Relaxed structures: Fm-3m TiN(100) on Pm-3m CsCl(110)

8 cells of TiN(100) on 3 of CsCl(110), with [011] along [1-10]; the film is strained by +2.5% and −3.3% in the plane and +0.3% along its normal. The learned potential PET-MAD placed the film on the substrate, for up to three pairs of terminations. DFT then relaxed up to 6 Å on each side of the interface, with the rest of the substrate held and the rest of the film rigid, and the same atoms of each slab alone.

The interface (21 Cl, 21 Cs, 48 N and 48 Ti atoms), relaxed in r2SCAN+rVV10:
138
Lattice="0 5.7877 0 -12.2774 0 0 0 0 44.8" pbc="T T F"
Cs -12.274 -0.001 6.875
Cs -8.181 -0.001 6.875
Cs -4.089 -0.001 6.875
Cl -10.231 2.89 6.895
Cl -6.138 2.89 6.895
Cl -2.046 2.89 6.895
Cl -10.234 0.001 9.741
Cl -6.141 0.001 9.741
Cl -2.049 0.001 9.741
Cs -12.27 2.9 9.762
Cs -8.177 2.9 9.762
Cs -4.085 2.9 9.762
Cs -8.185 0 12.673
Cs -4.093 0 12.673
Cs 0 0 12.673
Cl -10.231 2.894 12.673
Cl -6.139 2.894 12.673
Cl -2.046 2.894 12.673
Cl -10.231 0 15.567
Cl -6.139 0 15.567
Cl -2.046 0 15.567
Cs -8.185 2.894 15.567
Cs -4.093 2.894 15.567
Cs 0 2.894 15.567
Cs -8.185 0 18.461
Cs -4.093 0 18.461
Cs 0 0 18.461
Cl -10.231 2.894 18.461
Cl -6.139 2.894 18.461
Cl -2.046 2.894 18.461
Cl -6.138 0.006 21.328
Cl -10.229 0.007 21.361
Cl -2.049 0.007 21.362
Cs -12.276 2.901 21.402
Cs -8.191 2.9 21.358
Cs -4.085 2.9 21.363
Cl -6.147 2.907 24.131
Cs -12.274 0.015 24.176
Cs -8.204 0.009 24.171
Cs -4.079 0.011 24.174
Cl -10.328 2.911 24.408
Cl -1.934 2.911 24.393
N -12.235 1.463 27.225
N -12.235 4.386 27.224
N -9.143 1.463 27.255
N -6.094 1.467 27.277
N -3.046 1.464 27.258
Ti -10.684 2.924 27.307
Ti -1.508 2.925 27.313
N -9.144 4.386 27.252
N -6.094 4.383 27.274
N -3.046 4.386 27.256
Ti -10.687 0.031 27.447
Ti -1.504 0.031 27.449
Ti -7.615 2.925 27.404
Ti -4.574 2.925 27.409
Ti -7.616 0.032 27.48
Ti -4.572 0.031 27.482
N -10.702 0.031 29.403
N -7.633 0.031 29.43
N -4.557 0.031 29.432
N -1.487 0.031 29.405
Ti -12.233 1.496 29.402
Ti -9.172 1.49 29.426
Ti -6.095 1.484 29.45
Ti -3.018 1.49 29.428
N -10.7 2.925 29.353
N -7.63 2.925 29.392
N -4.559 2.925 29.394
N -1.49 2.925 29.355
Ti -12.233 4.354 29.402
Ti -9.172 4.36 29.425
Ti -6.095 4.366 29.449
Ti -3.018 4.36 29.428
Ti -10.7 0.031 31.486
Ti -7.63 0.031 31.501
Ti -4.559 0.031 31.503
Ti -1.489 0.031 31.487
N -12.233 1.479 31.532
N -9.168 1.48 31.541
N -3.022 1.48 31.543
Ti -10.703 2.925 31.476
Ti -7.634 2.925 31.489
Ti -4.556 2.925 31.49
Ti -1.486 2.925 31.476
N -12.233 4.372 31.531
N -9.168 4.371 31.541
N -3.021 4.371 31.543
N -6.095 1.48 31.552
N -6.095 4.37 31.552
N -10.697 0.031 33.617
N -7.627 0.031 33.617
N -4.558 0.031 33.617
N -1.489 0.031 33.617
Ti -12.234 1.479 33.646
Ti -9.165 1.479 33.646
Ti -6.095 1.479 33.646
Ti -3.026 1.479 33.646
N -10.697 2.925 33.617
N -7.627 2.925 33.617
N -4.558 2.925 33.617
N -1.489 2.925 33.617
Ti -12.234 4.373 33.646
Ti -9.165 4.373 33.646
Ti -6.095 4.373 33.646
Ti -3.026 4.373 33.646
Ti -10.699 0.031 35.729
Ti -7.629 0.031 35.729
Ti -4.56 0.031 35.729
Ti -1.491 0.031 35.729
N -12.231 1.478 35.748
N -9.162 1.478 35.748
N -6.093 1.478 35.748
N -3.023 1.478 35.748
Ti -10.699 2.925 35.729
Ti -7.629 2.925 35.729
Ti -4.56 2.925 35.729
Ti -1.491 2.925 35.729
N -12.231 4.372 35.748
N -9.162 4.372 35.748
N -6.093 4.372 35.748
N -3.023 4.372 35.748
Ti -12.231 1.478 37.732
Ti -9.162 1.478 37.732
Ti -6.092 1.478 37.732
Ti -3.023 1.478 37.732
Ti -12.231 4.371 37.732
Ti -9.162 4.371 37.732
Ti -6.092 4.371 37.732
Ti -3.023 4.371 37.732
N -10.695 0.032 37.916
N -7.625 0.032 37.916
N -4.556 0.032 37.916
N -1.487 0.032 37.916
N -10.695 2.926 37.916
N -7.625 2.926 37.916
N -4.556 2.926 37.916
N -1.487 2.926 37.916

The strained slab of Fm-3m TiN(100) alone (48 N and 48 Ti atoms), relaxed in r2SCAN+rVV10:
96
Lattice="0 5.7877 0 -12.2774 0 0 0 0 24" pbc="T T F"
N -12.232 1.484 6.672
N -9.162 1.484 6.672
N -6.093 1.484 6.672
N -3.024 1.483 6.672
N -12.232 4.377 6.672
N -9.162 4.377 6.672
N -6.093 4.377 6.672
N -3.024 4.378 6.672
Ti -10.697 0.037 6.845
Ti -7.628 0.037 6.845
Ti -4.559 0.037 6.845
Ti -1.489 0.037 6.845
Ti -10.697 2.93 6.845
Ti -7.628 2.93 6.845
Ti -4.559 2.93 6.845
Ti -1.489 2.93 6.845
N -10.697 0.037 8.82
N -7.628 0.037 8.82
N -4.558 0.037 8.82
N -1.489 0.037 8.82
N -10.697 2.931 8.82
N -7.628 2.931 8.82
N -4.558 2.931 8.82
N -1.489 2.931 8.82
Ti -12.232 1.484 8.859
Ti -9.162 1.484 8.859
Ti -6.093 1.484 8.859
Ti -3.024 1.484 8.859
Ti -12.232 4.378 8.859
Ti -9.162 4.378 8.859
Ti -6.093 4.378 8.859
Ti -3.024 4.377 8.859
Ti -10.697 0.037 10.912
Ti -7.628 0.037 10.912
Ti -4.558 0.037 10.912
Ti -1.489 0.037 10.912
Ti -10.697 2.931 10.912
Ti -7.628 2.931 10.912
Ti -4.558 2.931 10.912
Ti -1.489 2.931 10.912
N -12.231 1.484 10.971
N -9.162 1.484 10.971
N -6.093 1.484 10.971
N -3.023 1.484 10.971
N -12.231 4.378 10.971
N -9.162 4.378 10.971
N -6.093 4.378 10.971
N -3.023 4.378 10.971
N -10.695 0.037 13.045
N -7.626 0.037 13.045
N -4.557 0.037 13.045
N -1.487 0.037 13.045
N -10.695 2.931 13.045
N -7.626 2.931 13.045
N -4.557 2.931 13.045
N -1.487 2.931 13.045
Ti -12.233 1.485 13.073
Ti -9.163 1.485 13.073
Ti -6.094 1.485 13.073
Ti -3.025 1.485 13.073
Ti -12.233 4.379 13.073
Ti -9.163 4.379 13.073
Ti -6.094 4.379 13.073
Ti -3.025 4.379 13.073
Ti -10.697 0.036 15.157
Ti -7.628 0.036 15.157
Ti -4.559 0.036 15.157
Ti -1.489 0.036 15.157
N -12.23 1.483 15.176
N -9.161 1.483 15.176
N -6.091 1.483 15.176
N -3.022 1.483 15.176
Ti -10.697 2.93 15.157
Ti -7.628 2.93 15.157
Ti -4.559 2.93 15.157
Ti -1.489 2.93 15.157
N -12.23 4.377 15.176
N -9.161 4.377 15.176
N -6.091 4.377 15.176
N -3.022 4.377 15.176
Ti -12.23 1.483 17.16
Ti -9.161 1.483 17.16
Ti -6.091 1.483 17.16
Ti -3.022 1.483 17.16
Ti -12.23 4.377 17.16
Ti -9.161 4.377 17.16
Ti -6.091 4.377 17.16
Ti -3.022 4.377 17.16
N -10.694 0.038 17.343
N -7.624 0.038 17.343
N -4.555 0.038 17.343
N -1.485 0.038 17.343
N -10.694 2.932 17.343
N -7.624 2.932 17.343
N -4.555 2.932 17.343
N -1.485 2.932 17.343
